Relaxed structures from a DFT study of an adlayer of atomic F on Si-terminated NiSi2(111)

They can include metastable forms and reference structures, such as a clean host or a free molecule. Learned potentials proposed many of the starting structures, and made any amorphous part.

A slab (F19Ni36Si72), relaxed in rev-vdW-DF2 with the first 54 atoms held:
127
Lattice="11.5344 0 0 -5.7672 9.9891 0 0 0 27.5" pbc="T T F"
Si 0 2.22 6
Si 3.845 2.22 6
Si 7.69 2.22 6
Si -1.922 5.55 6
Si 1.922 5.55 6
Si 5.767 5.55 6
Si -3.845 8.879 6
Si 0 8.879 6
Si 3.845 8.879 6
Ni 1.922 1.11 6.785
Ni 5.767 1.11 6.785
Ni 9.612 1.11 6.785
Ni 0 4.44 6.785
Ni 3.845 4.44 6.785
Ni 7.69 4.44 6.785
Ni -1.922 7.769 6.785
Ni 1.922 7.769 6.785
Ni 5.767 7.769 6.785
Si 0 0 7.57
Si 3.845 0 7.57
Si 7.69 0 7.57
Si -1.922 3.33 7.57
Si 1.922 3.33 7.57
Si 5.767 3.33 7.57
Si -3.845 6.659 7.57
Si 0 6.659 7.57
Si 3.845 6.659 7.57
Si 1.922 1.11 9.139
Si 5.767 1.11 9.139
Si 9.612 1.11 9.139
Si 0 4.44 9.139
Si 3.845 4.44 9.139
Si 7.69 4.44 9.139
Si -1.922 7.769 9.139
Si 1.922 7.769 9.139
Si 5.767 7.769 9.139
Ni 0 0 9.924
Ni 3.845 0 9.924
Ni 7.69 0 9.924
Ni -1.922 3.33 9.924
Ni 1.922 3.33 9.924
Ni 5.767 3.33 9.924
Ni -3.845 6.659 9.924
Ni 0 6.659 9.924
Ni 3.845 6.659 9.924
Si 0 2.22 10.709
Si 3.845 2.22 10.709
Si 7.69 2.22 10.709
Si -1.922 5.55 10.709
Si 1.922 5.55 10.709
Si 5.767 5.55 10.709
Si -3.845 8.879 10.709
Si 0 8.879 10.709
Si 3.845 8.879 10.709
Si 7.723 0.014 12.289
Si -1.903 3.337 12.29
Si 1.928 3.312 12.289
Si 5.788 3.303 12.289
Si -3.836 6.659 12.306
Si 0.013 6.675 12.264
Si 3.879 6.663 12.28
Si -5.756 9.974 12.303
Si -1.935 9.962 12.284
Ni 3.855 2.189 13.042
Ni 5.773 5.513 13.025
Ni -1.891 5.572 13.049
Ni 1.942 5.573 13
Ni 0.015 8.89 12.989
Ni 0.001 2.21 13.057
Ni 7.737 2.236 13.094
Ni -3.844 8.869 13.098
Ni 3.867 8.867 13.075
Si 5.776 1.103 13.833
Si -0.008 4.449 13.845
Si 3.839 4.422 13.835
Si 1.935 1.081 13.899
Si 7.729 4.471 13.875
Si 5.769 7.73 13.938
Si -1.899 7.793 13.937
Si 1.936 7.791 13.861
Si 9.642 1.066 13.986
Si 1.832 5.579 15.334
Si 0.064 8.946 15.348
Si -0.008 2.183 15.433
Si 5.673 5.348 15.414
Si 7.721 2.096 15.488
Si 3.752 2.198 15.483
Si -1.927 5.599 15.495
Si 3.917 8.805 15.526
Si -3.861 8.731 15.654
Ni 5.693 1.157 16.078
Ni -0.015 4.387 16.055
Ni 3.597 4.407 16.087
Ni 7.652 4.374 16.105
Ni 1.916 7.745 16.082
Ni 1.829 0.988 16.157
Ni 5.825 7.495 16.193
Ni -1.739 7.797 16.202
Ni 9.601 0.986 16.319
Si 9.601 3.27 16.848
Si 3.847 6.573 16.86
Si -1.929 9.937 16.919
Si 6.167 3.018 17.35
Si -0.024 0.632 17.573
F 0.9 7.209 17.912
Si 2.502 3.881 18.049
F 0.899 4.306 17.958
F 7.585 5.526 18.013
F 6.998 0.124 18.125
F 2.424 2.265 18.173
F 5.102 3.88 18.228
Si 6.799 6.981 18.208
Si -0.738 7.338 18.229
Si 8.606 0.314 18.286
F -1.938 3.514 18.42
F 3.567 6.439 18.429
F 3.875 0.264 18.486
F 7.108 2.638 18.6
F 5.827 9.335 18.55
F 0.027 1.787 18.687
F -3.504 7.878 18.739
F 3.238 8.804 18.667
F -1.111 5.904 18.811
F 2.824 4.286 19.545
F 5.944 6.701 19.514
F -0.687 8.269 19.513
F 8.895 1.106 19.626

A slab (F19Ni36Si72), relaxed in rev-vdW-DF2 with the first 54 atoms held:
127
Lattice="11.5344 0 0 -5.7672 9.9891 0 0 0 27.5" pbc="T T F"
Si 0 2.22 6
Si 3.845 2.22 6
Si 7.69 2.22 6
Si -1.922 5.55 6
Si 1.922 5.55 6
Si 5.767 5.55 6
Si -3.845 8.879 6
Si 0 8.879 6
Si 3.845 8.879 6
Ni 1.922 1.11 6.785
Ni 5.767 1.11 6.785
Ni 9.612 1.11 6.785
Ni 0 4.44 6.785
Ni 3.845 4.44 6.785
Ni 7.69 4.44 6.785
Ni -1.922 7.769 6.785
Ni 1.922 7.769 6.785
Ni 5.767 7.769 6.785
Si 0 0 7.57
Si 3.845 0 7.57
Si 7.69 0 7.57
Si -1.922 3.33 7.57
Si 1.922 3.33 7.57
Si 5.767 3.33 7.57
Si -3.845 6.659 7.57
Si 0 6.659 7.57
Si 3.845 6.659 7.57
Si 1.922 1.11 9.139
Si 5.767 1.11 9.139
Si 9.612 1.11 9.139
Si 0 4.44 9.139
Si 3.845 4.44 9.139
Si 7.69 4.44 9.139
Si -1.922 7.769 9.139
Si 1.922 7.769 9.139
Si 5.767 7.769 9.139
Ni 0 0 9.924
Ni 3.845 0 9.924
Ni 7.69 0 9.924
Ni -1.922 3.33 9.924
Ni 1.922 3.33 9.924
Ni 5.767 3.33 9.924
Ni -3.845 6.659 9.924
Ni 0 6.659 9.924
Ni 3.845 6.659 9.924
Si 0 2.22 10.709
Si 3.845 2.22 10.709
Si 7.69 2.22 10.709
Si -1.922 5.55 10.709
Si 1.922 5.55 10.709
Si 5.767 5.55 10.709
Si -3.845 8.879 10.709
Si 0 8.879 10.709
Si 3.845 8.879 10.709
Si 7.711 0.011 12.275
Si -1.917 3.329 12.283
Si 1.934 3.311 12.296
Si 5.764 3.309 12.277
Si -3.831 6.651 12.312
Si 0.025 6.657 12.278
Si 3.883 6.682 12.274
Si -5.761 9.979 12.303
Si -1.929 9.971 12.287
Ni 5.755 5.515 13.014
Ni 1.984 5.561 13.012
Ni 0.012 8.883 12.975
Ni -0.024 2.216 13.057
Ni 3.85 2.196 13.084
Ni 7.7 2.229 13.054
Ni -1.887 5.554 13.077
Ni -3.837 8.865 13.084
Ni 3.858 8.896 13.079
Si 0.042 4.454 13.848
Si 1.943 7.784 13.85
Si 1.902 1.077 13.874
Si 5.779 1.093 13.864
Si 7.714 4.447 13.867
Si 5.754 7.742 13.907
Si -1.895 7.797 13.938
Si 9.579 1.099 13.993
Si 3.865 4.414 13.952
Si 0.091 8.943 15.323
Si -0.051 2.193 15.437
Si 7.634 2.209 15.449
Si 5.76 5.392 15.405
Si 1.999 5.542 15.364
Si 3.677 2.17 15.477
Si -1.74 5.632 15.496
Si 3.906 8.867 15.538
Si -3.845 8.748 15.634
Ni 1.749 1 16.13
Ni 5.659 1.17 16.122
Ni 0.145 4.386 16.058
Ni 7.805 4.492 16.065
Ni 1.947 7.74 16.055
Ni 5.844 7.54 16.151
Ni -1.703 7.835 16.21
Ni 9.515 1.083 16.317
Ni 3.818 4.371 16.301
Si -1.858 3.353 16.82
Si 3.906 6.627 16.903
Si -2.027 9.957 16.929
Si 5.341 3.079 17.427
Si -0.115 0.644 17.577
F 7.99 5.908 17.847
F 6.755 0.349 17.901
F 6.741 3.786 17.921
F 0.966 7.345 17.898
F 1.033 4.519 17.997
Si 6.872 7.079 18.147
Si 8.357 0.62 18.237
Si 2.59 3.978 18.176
Si -0.668 7.45 18.239
F 2.297 2.412 18.343
F -1.83 3.673 18.379
F 3.649 0.265 18.491
F 3.546 6.803 18.452
F 5.548 9.288 18.471
F -0.077 1.729 18.761
F 4.896 2.562 18.881
F -0.98 6.05 18.924
F -3.709 8.146 18.872
F 2.944 9.27 19.015
F 8.246 1.748 19.348
F 6.014 6.42 19.315
F -0.611 8.466 19.46
F 2.973 4.504 19.615

A slab (F19Ni36Si72), relaxed in rev-vdW-DF2 with the first 54 atoms held:
127
Lattice="11.5344 0 0 -5.7672 9.9891 0 0 0 27.5" pbc="T T F"
Si 0 2.22 6
Si 3.845 2.22 6
Si 7.69 2.22 6
Si -1.922 5.55 6
Si 1.922 5.55 6
Si 5.767 5.55 6
Si -3.845 8.879 6
Si 0 8.879 6
Si 3.845 8.879 6
Ni 1.922 1.11 6.785
Ni 5.767 1.11 6.785
Ni 9.612 1.11 6.785
Ni 0 4.44 6.785
Ni 3.845 4.44 6.785
Ni 7.69 4.44 6.785
Ni -1.922 7.769 6.785
Ni 1.922 7.769 6.785
Ni 5.767 7.769 6.785
Si 0 0 7.57
Si 3.845 0 7.57
Si 7.69 0 7.57
Si -1.922 3.33 7.57
Si 1.922 3.33 7.57
Si 5.767 3.33 7.57
Si -3.845 6.659 7.57
Si 0 6.659 7.57
Si 3.845 6.659 7.57
Si 1.922 1.11 9.139
Si 5.767 1.11 9.139
Si 9.612 1.11 9.139
Si 0 4.44 9.139
Si 3.845 4.44 9.139
Si 7.69 4.44 9.139
Si -1.922 7.769 9.139
Si 1.922 7.769 9.139
Si 5.767 7.769 9.139
Ni 0 0 9.924
Ni 3.845 0 9.924
Ni 7.69 0 9.924
Ni -1.922 3.33 9.924
Ni 1.922 3.33 9.924
Ni 5.767 3.33 9.924
Ni -3.845 6.659 9.924
Ni 0 6.659 9.924
Ni 3.845 6.659 9.924
Si 0 2.22 10.709
Si 3.845 2.22 10.709
Si 7.69 2.22 10.709
Si -1.922 5.55 10.709
Si 1.922 5.55 10.709
Si 5.767 5.55 10.709
Si -3.845 8.879 10.709
Si 0 8.879 10.709
Si 3.845 8.879 10.709
Si 1.937 3.306 12.285
Si 5.784 3.332 12.289
Si 9.612 3.322 12.273
Si -3.813 6.663 12.255
Si 0.004 6.652 12.282
Si 3.878 6.65 12.257
Si -1.907 9.98 12.302
Si 1.918 9.967 12.295
Si 5.767 9.968 12.293
Ni 7.704 2.207 13.029
Ni 1.955 5.526 12.993
Ni 5.819 5.579 13.021
Ni -0.01 2.208 13.06
Ni 3.869 2.217 13.1
Ni -1.923 5.545 13.052
Ni 3.849 8.837 13.064
Ni -3.84 8.854 13.072
Ni -0.013 8.855 13.088
Si 1.948 1.086 13.821
Si 0.011 4.465 13.796
Si 3.885 4.479 13.833
Si 5.811 1.096 13.936
Si 9.595 1.057 13.914
Si 7.701 4.431 13.945
Si 1.928 7.733 13.862
Si -1.947 7.716 13.995
Si 5.776 7.771 14.019
Si 0.097 2.14 15.4
Si 7.793 2.186 15.403
Si 1.858 5.583 15.362
Si 5.812 5.64 15.388
Si -3.837 8.884 15.445
Si 3.989 2.31 15.536
Si -1.926 5.518 15.479
Si -0.057 8.799 15.462
Si 3.841 8.828 15.476
Ni 2.074 1.143 16.041
Ni -0.024 4.335 16.027
Ni 3.856 4.558 16.019
Ni 1.891 7.8 16.105
Ni 5.852 1.132 16.237
Ni 9.83 1.112 16.205
Ni 7.639 4.418 16.162
Ni -1.954 7.714 16.345
Ni 5.835 7.818 16.411
Si 1.983 3.404 16.762
Si 3.94 0.004 16.894
Si 1.505 9.773 17.327
Si -1.271 3.075 17.456
Si 5.555 9.832 17.467
Si -3.814 7.362 17.647
F 1.171 0.644 17.925
F 8.582 0.575 17.937
F 6.281 3.805 17.858
F 4.144 5.39 17.944
F 8.775 3.461 17.985
F 0.704 6.697 17.973
Si 5.759 2.295 18.19
F 7.662 5.838 18.195
Si -0.895 6.909 18.232
Si 4.663 6.946 18.17
F 1.941 3.524 18.357
F 3.219 7.621 18.424
F 3.815 0.086 18.493
F -1.255 5.409 18.709
F 0.902 9.197 18.694
F -0.574 2.63 18.825
F 4.321 2.609 18.802
F 4.969 9.624 18.948
F -3.83 8.219 18.996
F 6.651 1.86 19.433
F 5.338 6.832 19.601
F -1.05 7.718 19.585

A slab (F20Ni36Si72), relaxed in rev-vdW-DF2 with the first 54 atoms held:
128
Lattice="11.5344 0 0 -5.7672 9.9891 0 0 0 27.5" pbc="T T F"
Si 0 2.22 6
Si 3.845 2.22 6
Si 7.69 2.22 6
Si -1.922 5.55 6
Si 1.922 5.55 6
Si 5.767 5.55 6
Si -3.845 8.879 6
Si 0 8.879 6
Si 3.845 8.879 6
Ni 1.922 1.11 6.785
Ni 5.767 1.11 6.785
Ni 9.612 1.11 6.785
Ni 0 4.44 6.785
Ni 3.845 4.44 6.785
Ni 7.69 4.44 6.785
Ni -1.922 7.769 6.785
Ni 1.922 7.769 6.785
Ni 5.767 7.769 6.785
Si 0 0 7.57
Si 3.845 0 7.57
Si 7.69 0 7.57
Si -1.922 3.33 7.57
Si 1.922 3.33 7.57
Si 5.767 3.33 7.57
Si -3.845 6.659 7.57
Si 0 6.659 7.57
Si 3.845 6.659 7.57
Si 1.922 1.11 9.139
Si 5.767 1.11 9.139
Si 9.612 1.11 9.139
Si 0 4.44 9.139
Si 3.845 4.44 9.139
Si 7.69 4.44 9.139
Si -1.922 7.769 9.139
Si 1.922 7.769 9.139
Si 5.767 7.769 9.139
Ni 0 0 9.924
Ni 3.845 0 9.924
Ni 7.69 0 9.924
Ni -1.922 3.33 9.924
Ni 1.922 3.33 9.924
Ni 5.767 3.33 9.924
Ni -3.845 6.659 9.924
Ni 0 6.659 9.924
Ni 3.845 6.659 9.924
Si 0 2.22 10.709
Si 3.845 2.22 10.709
Si 7.69 2.22 10.709
Si -1.922 5.55 10.709
Si 1.922 5.55 10.709
Si 5.767 5.55 10.709
Si -3.845 8.879 10.709
Si 0 8.879 10.709
Si 3.845 8.879 10.709
Si 7.718 0.021 12.277
Si -1.923 3.336 12.273
Si 1.918 3.313 12.299
Si 5.766 3.301 12.294
Si 7.702 6.633 12.299
Si 0.025 6.66 12.275
Si 3.879 6.688 12.277
Si -1.928 9.976 12.28
Si 5.769 9.973 12.287
Ni 5.751 5.512 13.008
Ni 1.977 5.566 13.009
Ni -3.834 8.841 13.046
Ni 0.015 8.891 12.973
Ni -0.056 2.203 13.055
Ni 3.829 2.201 13.105
Ni 7.723 2.226 13.094
Ni -1.883 5.558 13.079
Ni 3.859 8.906 13.105
Si 1.878 1.059 13.837
Si 0.037 4.435 13.842
Si 5.781 1.108 13.853
Si 7.719 4.458 13.879
Si 5.761 7.734 13.901
Si -1.888 7.794 13.914
Si 1.942 7.788 13.85
Si 3.856 4.438 13.964
Si 9.582 1.092 14.087
Si 0.093 8.982 15.312
Si 5.776 5.444 15.394
Si 1.979 5.575 15.364
Si -0.073 2.133 15.458
Si 3.701 2.231 15.498
Si 7.703 2.213 15.513
Si -1.725 5.639 15.508
Si -3.809 8.722 15.49
Si 3.909 8.892 15.564
Ni 1.83 1.019 16.027
Ni 0.15 4.362 16.04
Ni 5.699 1.23 16.099
Ni 7.816 4.508 16.077
Ni 1.932 7.778 16.051
Ni 5.839 7.601 16.15
Ni -1.693 7.846 16.186
Ni 3.809 4.437 16.321
Ni 9.539 1.059 16.526
Si -1.836 3.393 16.842
Si -1.97 9.986 16.819
Si 3.908 6.676 16.911
Si 5.325 3.14 17.41
F 6.576 0.296 17.878
F 0.973 0.577 17.863
F 6.687 3.939 17.878
F 8.007 6.036 17.868
F 0.936 7.422 17.919
F 1.043 4.625 18.001
Si 2.593 4.087 18.23
Si 6.81 7.123 18.171
Si -0.704 7.469 18.237
Si 10.919 0.533 18.272
Si 8.112 0.702 18.314
F 3.648 0.324 18.372
F -1.748 3.66 18.413
F 3.474 6.974 18.424
F 2.254 2.56 18.531
F 4.912 2.608 18.866
F -0.982 6.059 18.916
F -3.873 8.237 18.942
F 5.1 9.043 18.879
F 7.859 1.99 19.208
F 5.958 6.355 19.28
F 2.631 9.509 19.337
F -0.661 1.493 19.536
F -0.722 8.478 19.466
F 3.013 4.706 19.623

A slab (F20Ni36Si72), relaxed in rev-vdW-DF2 with the first 54 atoms held:
128
Lattice="11.5344 0 0 -5.7672 9.9891 0 0 0 27.5" pbc="T T F"
Si 0 2.22 6
Si 3.845 2.22 6
Si 7.69 2.22 6
Si -1.922 5.55 6
Si 1.922 5.55 6
Si 5.767 5.55 6
Si -3.845 8.879 6
Si 0 8.879 6
Si 3.845 8.879 6
Ni 1.922 1.11 6.785
Ni 5.767 1.11 6.785
Ni 9.612 1.11 6.785
Ni 0 4.44 6.785
Ni 3.845 4.44 6.785
Ni 7.69 4.44 6.785
Ni -1.922 7.769 6.785
Ni 1.922 7.769 6.785
Ni 5.767 7.769 6.785
Si 0 0 7.57
Si 3.845 0 7.57
Si 7.69 0 7.57
Si -1.922 3.33 7.57
Si 1.922 3.33 7.57
Si 5.767 3.33 7.57
Si -3.845 6.659 7.57
Si 0 6.659 7.57
Si 3.845 6.659 7.57
Si 1.922 1.11 9.139
Si 5.767 1.11 9.139
Si 9.612 1.11 9.139
Si 0 4.44 9.139
Si 3.845 4.44 9.139
Si 7.69 4.44 9.139
Si -1.922 7.769 9.139
Si 1.922 7.769 9.139
Si 5.767 7.769 9.139
Ni 0 0 9.924
Ni 3.845 0 9.924
Ni 7.69 0 9.924
Ni -1.922 3.33 9.924
Ni 1.922 3.33 9.924
Ni 5.767 3.33 9.924
Ni -3.845 6.659 9.924
Ni 0 6.659 9.924
Ni 3.845 6.659 9.924
Si 0 2.22 10.709
Si 3.845 2.22 10.709
Si 7.69 2.22 10.709
Si -1.922 5.55 10.709
Si 1.922 5.55 10.709
Si 5.767 5.55 10.709
Si -3.845 8.879 10.709
Si 0 8.879 10.709
Si 3.845 8.879 10.709
Si 7.722 0.019 12.278
Si -1.916 3.334 12.269
Si 1.922 3.315 12.296
Si 5.765 3.305 12.291
Si 7.698 6.634 12.296
Si 0.025 6.664 12.278
Si 3.872 6.692 12.277
Si -1.922 9.971 12.283
Si 5.77 9.97 12.285
Ni -0.043 2.203 13.045
Ni 5.741 5.518 13.012
Ni 1.971 5.565 13.012
Ni -3.835 8.838 13.046
Ni 0.024 8.895 12.996
Ni 3.835 2.2 13.098
Ni 7.726 2.229 13.08
Ni -1.886 5.554 13.069
Ni 3.86 8.905 13.109
Si 1.884 1.057 13.83
Si 0.029 4.432 13.845
Si 5.786 1.11 13.858
Si 7.707 4.462 13.858
Si 5.757 7.738 13.92
Si -1.883 7.791 13.904
Si 1.945 7.787 13.875
Si 3.845 4.438 13.958
Si 9.598 1.102 14.065
Si -0.04 2.147 15.443
Si 5.738 5.455 15.403
Si 1.955 5.562 15.363
Si 0.115 8.991 15.368
Si 3.711 2.228 15.483
Si 7.705 2.233 15.475
Si -1.766 5.631 15.488
Si -3.799 8.696 15.478
Si 3.914 8.908 15.566
Ni 1.856 1 16.02
Ni 0.099 4.372 16.048
Ni 7.766 4.526 16.048
Ni 5.701 1.247 16.098
Ni 1.955 7.772 16.089
Ni 5.824 7.613 16.178
Ni -1.702 7.82 16.171
Ni 3.777 4.439 16.308
Ni 9.571 1.111 16.481
Si -1.884 3.418 16.827
Si -1.945 9.964 16.805
Si 3.908 6.666 16.932
Si 5.287 3.176 17.412
F 0.967 0.346 17.787
F 7.947 5.997 17.84
F 0.869 7.062 17.829
F 6.723 3.796 17.92
F 6.572 0.843 18.044
F 0.93 4.467 17.983
Si 8.189 0.59 18.221
Si 2.513 3.997 18.173
Si 6.775 7.093 18.2
Si -0.717 7.387 18.206
Si 10.975 0.71 18.26
F 3.681 0.266 18.367
F 2.235 2.432 18.353
F -2.024 3.69 18.395
F 3.548 6.817 18.483
F 2.353 9.021 18.54
F 4.799 2.669 18.856
F -1.149 6.093 19.023
F -3.915 8.184 19.008
F 4.91 9.417 19.169
F -0.303 1.919 19.251
F 5.951 6.294 19.309
F -0.503 8.504 19.322
F 8.449 1.341 19.599
F 2.854 4.555 19.611

A slab (F20Ni36Si72), relaxed in rev-vdW-DF2 with the first 54 atoms held:
128
Lattice="11.5344 0 0 -5.7672 9.9891 0 0 0 27.5" pbc="T T F"
Si 0 2.22 6
Si 3.845 2.22 6
Si 7.69 2.22 6
Si -1.922 5.55 6
Si 1.922 5.55 6
Si 5.767 5.55 6
Si -3.845 8.879 6
Si 0 8.879 6
Si 3.845 8.879 6
Ni 1.922 1.11 6.785
Ni 5.767 1.11 6.785
Ni 9.612 1.11 6.785
Ni 0 4.44 6.785
Ni 3.845 4.44 6.785
Ni 7.69 4.44 6.785
Ni -1.922 7.769 6.785
Ni 1.922 7.769 6.785
Ni 5.767 7.769 6.785
Si 0 0 7.57
Si 3.845 0 7.57
Si 7.69 0 7.57
Si -1.922 3.33 7.57
Si 1.922 3.33 7.57
Si 5.767 3.33 7.57
Si -3.845 6.659 7.57
Si 0 6.659 7.57
Si 3.845 6.659 7.57
Si 1.922 1.11 9.139
Si 5.767 1.11 9.139
Si 9.612 1.11 9.139
Si 0 4.44 9.139
Si 3.845 4.44 9.139
Si 7.69 4.44 9.139
Si -1.922 7.769 9.139
Si 1.922 7.769 9.139
Si 5.767 7.769 9.139
Ni 0 0 9.924
Ni 3.845 0 9.924
Ni 7.69 0 9.924
Ni -1.922 3.33 9.924
Ni 1.922 3.33 9.924
Ni 5.767 3.33 9.924
Ni -3.845 6.659 9.924
Ni 0 6.659 9.924
Ni 3.845 6.659 9.924
Si 0 2.22 10.709
Si 3.845 2.22 10.709
Si 7.69 2.22 10.709
Si -1.922 5.55 10.709
Si 1.922 5.55 10.709
Si 5.767 5.55 10.709
Si -3.845 8.879 10.709
Si 0 8.879 10.709
Si 3.845 8.879 10.709
Si 7.723 0.013 12.281
Si -1.907 3.322 12.271
Si 1.912 3.316 12.293
Si 5.773 3.308 12.295
Si 7.69 6.635 12.301
Si 0.02 6.664 12.274
Si 3.858 6.676 12.289
Si -1.929 9.985 12.277
Si 5.768 9.974 12.288
Ni -1.886 5.543 13.036
Ni 5.739 5.525 13.022
Ni 1.941 5.553 13.03
Ni -3.837 8.854 13.042
Ni 0.011 8.9 12.988
Ni -0.033 2.2 13.057
Ni 3.831 2.219 13.078
Ni 7.742 2.222 13.085
Ni 3.857 8.899 13.111
Si 5.771 1.119 13.841
Si 7.711 4.456 13.827
Si 1.912 1.075 13.86
Si 0.015 4.429 13.898
Si -1.907 7.769 13.859
Si 1.952 7.765 13.86
Si 5.765 7.76 13.917
Si 3.824 4.438 13.984
Si 9.619 1.089 14.082
Si 0.063 8.845 15.312
Si -0.014 2.13 15.441
Si -1.96 5.512 15.44
Si 1.916 5.503 15.435
Si 5.761 5.497 15.392
Si 7.734 2.126 15.518
Si 3.791 2.224 15.479
Si -3.793 8.711 15.489
Si 3.93 8.885 15.592
Ni 5.763 1.031 16.035
Ni 1.926 0.999 16.05
Ni 7.608 4.347 16.059
Ni -0.022 4.359 16.118
Ni -1.73 7.686 16.118
Ni 1.954 7.732 16.055
Ni 5.877 7.604 16.179
Ni 3.832 4.43 16.313
Ni 9.652 1.081 16.539
Si -1.902 9.857 16.786
Si 9.534 3.368 16.902
Si 3.929 6.679 16.928
Si 5.752 3.818 17.392
F 6.814 0.067 17.846
F 5.647 2.244 17.844
F 1.182 3.514 17.871
F 1.17 0.927 17.972
Si -0.608 7.114 18.017
F 0.992 7.559 17.977
F -0.318 5.518 18.145
F 7.96 6.058 18.082
Si 6.891 7.29 18.244
Si 8.248 0.651 18.343
Si 11.091 0.745 18.275
Si 2.735 3.909 18.251
F 4.056 0.126 18.352
F -2.041 3.717 18.461
F 3.637 7.032 18.458
F -3.657 8.482 18.674
F 5.865 4.481 18.842
F 5.346 9.248 18.851
F 3.246 2.6 19.001
F 7.848 1.929 19.197
F 2.51 4.979 19.4
F 2.888 9.543 19.416
F -0.622 1.69 19.54
F -1.06 7.538 19.475
F 6.121 6.922 19.582

A slab (F21Ni36Si72), relaxed in rev-vdW-DF2 with the first 54 atoms held:
129
Lattice="11.5344 0 0 -5.7672 9.9891 0 0 0 27.5" pbc="T T F"
Si 0 2.22 6
Si 3.845 2.22 6
Si 7.69 2.22 6
Si -1.922 5.55 6
Si 1.922 5.55 6
Si 5.767 5.55 6
Si -3.845 8.879 6
Si 0 8.879 6
Si 3.845 8.879 6
Ni 1.922 1.11 6.785
Ni 5.767 1.11 6.785
Ni 9.612 1.11 6.785
Ni 0 4.44 6.785
Ni 3.845 4.44 6.785
Ni 7.69 4.44 6.785
Ni -1.922 7.769 6.785
Ni 1.922 7.769 6.785
Ni 5.767 7.769 6.785
Si 0 0 7.57
Si 3.845 0 7.57
Si 7.69 0 7.57
Si -1.922 3.33 7.57
Si 1.922 3.33 7.57
Si 5.767 3.33 7.57
Si -3.845 6.659 7.57
Si 0 6.659 7.57
Si 3.845 6.659 7.57
Si 1.922 1.11 9.139
Si 5.767 1.11 9.139
Si 9.612 1.11 9.139
Si 0 4.44 9.139
Si 3.845 4.44 9.139
Si 7.69 4.44 9.139
Si -1.922 7.769 9.139
Si 1.922 7.769 9.139
Si 5.767 7.769 9.139
Ni 0 0 9.924
Ni 3.845 0 9.924
Ni 7.69 0 9.924
Ni -1.922 3.33 9.924
Ni 1.922 3.33 9.924
Ni 5.767 3.33 9.924
Ni -3.845 6.659 9.924
Ni 0 6.659 9.924
Ni 3.845 6.659 9.924
Si 0 2.22 10.709
Si 3.845 2.22 10.709
Si 7.69 2.22 10.709
Si -1.922 5.55 10.709
Si 1.922 5.55 10.709
Si 5.767 5.55 10.709
Si -3.845 8.879 10.709
Si 0 8.879 10.709
Si 3.845 8.879 10.709
Si 3.847 0.007 12.282
Si 7.725 0.005 12.274
Si -1.92 3.328 12.263
Si 1.917 3.319 12.29
Si 5.762 3.314 12.288
Si 7.68 6.639 12.302
Si 0.019 6.661 12.288
Si 3.856 6.681 12.281
Si 5.775 9.966 12.282
Ni -0.05 2.193 13.035
Ni 1.96 5.549 13.045
Ni 5.718 5.523 13.028
Ni -3.824 8.861 13.039
Ni 0.014 8.901 12.989
Ni 3.826 2.237 13.111
Ni 7.727 2.217 13.059
Ni -1.91 5.549 13.056
Ni 3.868 8.899 13.11
Si 1.906 1.083 13.846
Si 5.769 1.126 13.844
Si 0.012 4.43 13.829
Si 7.695 4.441 13.832
Si 5.778 7.748 13.91
Si -1.895 7.78 13.881
Si 1.961 7.769 13.86
Si 9.587 1.085 14.063
Si 3.83 4.444 14.051
Si 0.102 8.88 15.315
Si -0.046 2.104 15.395
Si 5.753 5.449 15.414
Si 7.718 2.168 15.469
Si 3.793 2.256 15.528
Si 1.968 5.537 15.467
Si -1.833 5.579 15.463
Si -3.767 8.753 15.476
Si 3.986 8.899 15.581
Ni 1.887 1.035 16.032
Ni 5.76 1.086 16.045
Ni 0.064 4.332 16.014
Ni 7.714 4.428 16.016
Ni 2.005 7.774 16.058
Ni 5.94 7.606 16.159
Ni -1.691 7.77 16.153
Ni 9.62 1.078 16.511
Ni 3.84 4.463 16.482
Si -1.916 3.38 16.797
Si -1.925 9.936 16.785
Si 3.984 6.752 16.946
F 6.712 0.187 17.824
F 0.899 3.648 17.823
F 1.076 0.96 17.945
F 1.059 7.575 17.941
F 6.821 4.321 17.975
Si 5.25 3.877 18.145
F -3.257 6.363 18.051
Si -0.58 7.295 18.104
F 5.434 2.284 18.187
Si 6.991 7.363 18.203
F 3.874 0.274 18.346
Si 8.195 0.692 18.304
Si 11.012 0.729 18.276
Si 2.445 4.018 18.27
F -1.95 3.699 18.36
F -0.511 5.745 18.488
F 3.699 7.037 18.491
F -3.794 8.627 18.836
F 5.261 9.222 18.829
F 2.806 2.698 19.088
F 7.863 1.972 19.18
F 2.175 5.159 19.33
F 6.193 6.688 19.406
F 2.774 9.537 19.351
F -0.907 8.033 19.47
F -0.699 1.643 19.563
F 4.944 4.309 19.64
